Relaxed crystal structures

Cs3As (P63/mmc), relaxed in r2SCAN:
{"group": "P6_3/mmc", "cell": {"a": 6.33, "c": 11.257}, "sites": [["Cs", "2b", 0, 0, 0.25], ["Cs", "4f", "1/3", "2/3", 0.5811], ["As", "2c", "1/3", "2/3", 0.25]]}

Cs3As (Cmcm), relaxed in r2SCAN:
{"group": "Cmcm", "cell": {"a": 9.456, "b": 8.759, "c": 8.485}, "sites": [["Cs", "4c", 0, 0.1829, 0.25], ["Cs", "8e", 0.2867, 0, 0], ["As", "4c", 0, 0.7734, 0.25]]}

Cs3As (Pmmn), relaxed in r2SCAN:
{"group": "Pmmn", "origin": 2, "cell": {"a": 6.19, "b": 8.561, "c": 6.574}, "sites": [["As", "2a", 0.25, 0.25, 0.301], ["Cs", "2b", 0.25, 0.75, 0.3551], ["Cs", "4e", 0.25, 0.0049, 0.8081]]}

CsRb2As (Pmmn), relaxed in r2SCAN:
{"group": "Pmmn", "origin": 2, "cell": {"a": 6.04, "b": 8.477, "c": 6.161}, "sites": [["As", "2a", 0.25, 0.25, 0.2762], ["Cs", "2b", 0.25, 0.75, 0.3192], ["Rb", "4e", 0.25, 0.0023, 0.7883]]}

Cs4CdAs2 (R-3m), relaxed in r2SCAN:
{"group": "R-3m", "cell": {"a": 6.35, "c": 29.176}, "sites": [["Cd", "3a", 0, 0, 0], ["As", "6c", 0, 0, 0.0852], ["Cs", "6c", 0, 0, 0.2083], ["Cs", "6c", 0, 0, 0.3833]]}
